Relaxed point defects in Sc3RhO6 (R-3)

Each is one defect in a periodic cell, named by the atoms that it adds and removes. Nearby atoms may have rearranged, and its site needn't be the most stable one. Unless it was free, the lattice is the bulk crystal's, which may come from another functional.

Mg in place of one Sc atom (MgO48Rh8Sc23, charge +1), loosely relaxed in r2SCAN:
80
Lattice="0 0 -10.3168 -8.832 5.0992 -3.4389 8.832 5.0992 -3.4389" pbc="T T T"
O 0.648 8.684 -15.97
Sc -1.251 8.439 -15.079
O 2.638 7.774 -14.437
Rh -0.014 5.09 -13.749
O -5.153 4.142 -13.08
O 3.648 4.194 -13.053
O -1.02 8.719 -13.074
O 0.55 3.649 -12.443
O -1.561 5.297 -12.447
Sc -3.647 5.612 -12.446
Sc 5.101 5.686 -12.425
O 0.927 6.308 -12.429
Sc 2.218 7.977 -12.406
O 7.928 5.536 -12.089
Rh 4.445 2.586 -12.035
Sc 2.118 4.756 -11.656
O -5.508 6.417 -11.7
Sc -0.829 7.121 -11.652
O -2.931 7.446 -11.698
Sc -1.38 3.378 -11.609
Sc -6.644 4.643 -11.605
O 3.431 6.424 -11.613
O 5.612 4.122 -11.143
O 2.613 2.713 -10.986
O -3.412 4.004 -11.028
O 0.722 8.553 -11.031
O -1.055 3.677 -9.62
O -7.04 4.901 -9.617
O 1.787 4.975 -9.633
O -0.771 6.725 -9.637
Sc 5.824 4.285 -9.053
Sc 2.251 2.993 -8.964
Sc -3.064 4.258 -9.018
O -3.852 6.216 -9.043
O 5.005 6.216 -9.025
O 2.901 7.872 -9.011
Sc 0.807 8.113 -9.035
O 0.534 0.987 -8.686
Rh -0.003 5.114 -8.608
O -2.894 2.326 -8.232
O -5.009 3.98 -8.19
O 3.84 3.989 -8.244
Sc -5.784 5.932 -8.198
Sc 3.072 5.966 -8.211
Sc -2.262 7.306 -8.228
O -0.926 8.977 -8.249
Mg -0.914 2.385 -8.002
O 0.765 3.503 -7.576
O -1.795 5.265 -7.583
O 7.041 5.256 -7.605
O 1.064 6.55 -7.586
Rh 4.376 2.533 -6.929
Rh -4.409 2.552 -6.891
Rh 0.045 10.129 -6.932
O 3.4 6.143 -6.183
O -5.442 6.232 -6.162
O -2.603 7.519 -6.191
O -0.754 1.678 -6.125
O 2.882 2.745 -5.581
Sc 0.785 3.04 -5.553
O 5.367 3.737 -5.628
O -3.468 3.78 -5.589
Sc -2.169 5.431 -5.562
Sc 6.674 5.419 -5.597
Sc 1.402 6.732 -5.576
Rh -0.004 0.007 -5.173
Rh 4.43 7.617 -5.161
Sc -2.247 2.232 -4.771
O -0.96 3.904 -4.76
Sc 3.627 4.547 -4.771
Sc -5.208 4.594 -4.78
O -7.326 4.862 -4.844
O 1.541 4.854 -4.723
O -0.566 6.526 -4.746
O 1.05 1.441 -4.137
O -3.667 6.033 -4.146
O 5.202 5.979 -4.125
O -2.624 2.357 -2.736
Sc 1.358 1.718 -2.136
O -0.576 1.405 -1.294

Mg in place of one Sc atom (MgO48Rh8Sc23, atomic moments summing to 1 μB), loosely relaxed in r2SCAN:
80
Lattice="0 0 -10.3168 -8.832 5.0992 -3.4389 8.832 5.0992 -3.4389" pbc="T T T"
O 0.575 8.765 -15.907
Sc -1.379 8.511 -15.081
O 2.626 7.824 -14.457
O -5.167 4.187 -13.055
O 3.681 4.18 -13.059
O -1.044 8.743 -13.056
O 7.299 5.304 -12.463
O 0.952 6.317 -12.451
O 0.581 3.669 -12.449
O -1.529 5.313 -12.438
Sc -3.623 5.603 -12.422
Sc 5.252 5.635 -12.43
Sc 2.254 7.978 -12.432
Rh 4.416 2.553 -12.033
Sc -1.364 3.392 -11.618
Sc -6.691 4.791 -11.644
Sc 2.174 4.769 -11.645
O -5.376 6.435 -11.625
O 3.469 6.433 -11.621
Sc -0.796 7.142 -11.643
O -2.89 7.433 -11.628
O 2.628 2.724 -11.016
O -3.377 4.002 -11.01
O 5.452 4.011 -11.012
O 0.748 8.557 -11.011
Rh -0.002 0.009 -10.312
O -1.033 3.655 -9.619
O -7.051 4.928 -9.618
O 1.774 4.929 -9.626
O -0.748 6.727 -9.62
O 0.925 1.218 -9.009
Sc 2.204 2.869 -8.991
Sc -3.011 4.233 -8.977
Sc 5.781 4.258 -8.993
O -3.833 6.214 -9.009
O 4.99 6.213 -9.011
O 2.886 7.858 -8.99
Sc 0.806 8.158 -8.995
Rh -0.007 5.09 -8.6
Mg -0.809 2.013 -8.186
O -2.877 2.337 -8.179
O -4.994 3.98 -8.178
O 3.825 3.973 -8.193
Sc -5.782 5.938 -8.203
Sc 3.042 5.929 -8.2
Sc -2.257 7.321 -8.201
O -0.947 8.981 -8.18
O 0.733 3.503 -7.58
O -1.779 5.286 -7.568
O 7.047 5.262 -7.569
O 1.032 6.547 -7.578
Rh -4.412 2.549 -6.879
Rh 4.41 2.548 -6.879
O -0.737 1.62 -6.169
O -5.45 6.195 -6.18
O 3.369 6.19 -6.181
O -2.635 7.477 -6.178
O 2.881 2.761 -5.571
Sc 0.773 3.043 -5.592
O -3.467 3.77 -5.574
O 5.361 3.77 -5.57
Sc 6.661 5.435 -5.552
Sc 1.366 6.806 -5.552
Sc -2.163 5.432 -5.548
Rh -0.003 0.006 -5.159
Sc -2.232 2.212 -4.787
Sc -5.216 4.589 -4.759
Sc 3.61 4.587 -4.758
O -7.3 4.889 -4.758
O 1.524 4.882 -4.754
O -0.949 3.885 -4.749
O -0.581 6.537 -4.743
O 1.046 1.452 -4.134
O -3.675 6.019 -4.13
O 5.15 6.023 -4.141
Rh -0.001 5.098 -3.439
O -2.628 2.375 -2.745
Sc 1.372 1.712 -2.121
Rh -4.418 2.553 -1.724
O -0.576 1.428 -1.302

Mg in place of one Sc atom (MgO108Rh18Sc53, charge -1), relaxed in r2SCAN:
180
Lattice="4.416 -7.6488 10.3168 -8.832 0 10.3168 -4.416 -7.6488 -10.3168" pbc="T T T"
Rh -4.415 -7.645 -10.314
Rh -4.415 -7.644 -5.154
O -3.658 -9.295 -4.128
O -6.202 -7.485 -4.134
O -3.373 -6.186 -4.132
O -1.522 -9.988 -2.115
Sc -3.611 -9.699 -2.11
O -7.881 -8.979 -2.124
Sc -6.58 -7.314 -2.121
Sc -3.048 -5.936 -2.121
O -3.835 -3.979 -2.123
O -0.574 -13.867 -1.323
Sc -1.354 -11.91 -1.288
Sc -6.664 -10.524 -1.322
O -5.363 -8.866 -1.319
Sc -9.629 -8.155 -1.323
Sc -0.798 -8.159 -1.325
O -11.707 -7.862 -1.321
O -2.886 -7.862 -1.322
O -4.995 -6.215 -1.317
Sc -5.784 -4.259 -1.332
Sc -2.25 -2.874 -1.325
O -0.95 -1.222 -1.323
O -3.377 -11.294 -0.69
O -8.085 -6.727 -0.696
O -1.781 -4.928 -0.697
Rh -4.413 -7.649 -0.002
O -1.029 -11.658 0.701
O -7.044 -10.366 0.698
O -9.58 -8.564 0.698
O -0.75 -8.551 0.689
O -5.459 -4.009 0.692
O -2.633 -2.723 0.693
Sc -3.001 -11.066 1.343
O -3.827 -9.082 1.312
O -5.944 -7.434 1.314
Sc -8.04 -7.139 1.327
O -3.466 -6.426 1.313
Sc -2.162 -4.764 1.325
Rh -8.832 -10.195 1.72
Rh -0.002 -10.198 1.714
Rh -4.416 -2.548 1.718
Mg -0.796 -13.284 2.126
O -2.869 -12.959 2.143
O -4.991 -11.315 2.124
Sc -5.768 -9.361 2.109
Sc -2.25 -7.979 2.111
Sc -11.108 -7.949 2.108
O -9.785 -6.31 2.121
O -0.949 -6.314 2.124
Sc -5.213 -5.607 2.109
O -7.301 -5.312 2.121
O -0.58 -3.665 2.123
Sc -1.37 -1.683 2.105
O -8.086 -11.827 2.744
O 0.739 -11.799 2.739
O -10.616 -10.026 2.742
O -7.788 -8.738 2.742
O 1.043 -8.727 2.745
O -3.673 -4.182 2.742
O -6.202 -2.38 2.742
O -3.38 -1.088 2.742
O -1.776 -10.007 2.752
Rh -4.41 -12.746 3.438
Rh -8.835 -5.096 3.434
Rh 0.002 -5.097 3.438
O -0.741 -13.676 4.142
O -5.452 -9.105 4.133
O -11.463 -7.817 4.137
O -2.632 -7.81 4.136
O -5.162 -6.014 4.133
O -1.036 -1.458 4.133
Sc 0.772 -12.249 4.717
O -10.366 -4.888 4.747
O -3.836 -14.183 4.754
O -5.951 -12.532 4.761
Sc -8.033 -12.237 4.767
O -3.462 -11.523 4.752
Sc -10.996 -9.864 4.76
Sc -2.16 -9.87 4.761
Sc -7.465 -8.486 4.761
Sc 1.37 -8.488 4.763
O -8.253 -6.529 4.753
O 0.582 -6.527 4.758
O -1.528 -4.881 4.756
Sc -3.616 -4.585 4.761
O -7.884 -3.878 4.754
O 0.952 -3.88 4.754
Sc -6.585 -2.217 4.762
Sc -3.042 -0.835 4.756
Rh -4.415 -7.644 5.158
Sc -2.229 -13.083 5.52
Sc -5.209 -10.71 5.548
Sc -6.669 -5.425 5.55
Sc -5.779 -14.454 5.551
O -9.781 -11.414 5.562
O -0.947 -11.408 5.562
O -7.3 -10.408 5.56
O 1.527 -10.411 5.559
O -9.411 -8.764 5.562
O -0.578 -8.761 5.564
Sc -10.207 -6.806 5.55
Sc -1.365 -6.807 5.553
Sc 2.166 -5.425 5.562
O -5.366 -3.766 5.56
Sc -9.64 -3.066 5.552
Sc -0.792 -3.049 5.552
O -2.885 -2.76 5.56
O -4.996 -1.119 5.559
O -7.793 -13.84 6.182
O -3.67 -9.273 6.18
O -6.202 -7.476 6.18
O 2.635 -7.477 6.184
O -3.377 -6.183 6.182
O -8.09 -1.63 6.181
Rh -8.831 -10.197 6.878
Rh 0.002 -10.195 6.878
Rh -4.415 -2.548 6.876
O -5.449 -14.206 7.571
O -2.624 -12.916 7.567
O -5.154 -11.115 7.569
O -9.868 -6.558 7.573
O -1.042 -6.56 7.573
O -7.044 -5.268 7.572
O 1.785 -5.267 7.578
O -9.576 -3.471 7.573
O -0.75 -3.466 7.574
Sc -7.463 -13.588 8.207
O -8.246 -11.628 8.19
O -1.529 -9.98 8.195
Sc -3.615 -9.685 8.199
O -7.878 -8.979 8.192
O 0.95 -8.976 8.197
Sc -6.579 -7.32 8.201
Sc 2.256 -7.316 8.211
Sc -3.045 -5.936 8.204
O -3.835 -3.979 8.195
O -5.944 -2.337 8.194
Sc -8.035 -2.033 8.204
Rh -4.412 -12.746 8.593
Rh -8.829 -5.099 8.597
Rh 0 -5.096 8.595
Sc -6.662 -10.532 8.992
O -5.362 -8.865 9
Sc -0.791 -8.154 9
O -2.884 -7.859 9.003
O -4.994 -6.216 9.001
Sc -5.784 -4.258 8.993
O -6.2 -12.577 9.616
O -3.375 -11.284 9.617
O -8.08 -6.728 9.618
O 0.744 -6.722 9.617
O -1.785 -4.927 9.623
O -7.791 -3.636 9.62
Rh -4.414 -7.648 10.319
O -7.052 -10.362 11.002
O -0.734 -8.565 11.014
O -5.455 -4.008 11.013
O -7.899 -14.082 11.641
Sc -6.637 -12.429 11.647
Sc -3.057 -11.038 11.64
O -3.836 -9.078 11.636
O -5.944 -7.437 11.633
O 2.885 -7.443 11.61
Sc -8.036 -7.14 11.642
Sc 0.842 -7.108 11.649
O -3.463 -6.43 11.635
Sc -2.156 -4.768 11.647
Sc -7.466 -3.381 11.645
O -8.251 -1.437 11.625
O -5.006 -11.321 12.43
Sc -5.792 -9.369 12.43
Sc -2.237 -7.975 12.426
O -0.947 -6.313 12.44
Sc -5.212 -5.609 12.432
O -7.301 -5.312 12.439
O -2.629 -7.817 14.449
O -5.454 -9.113 14.452
O -5.16 -6.016 14.453
Rh -4.416 -7.649 15.473
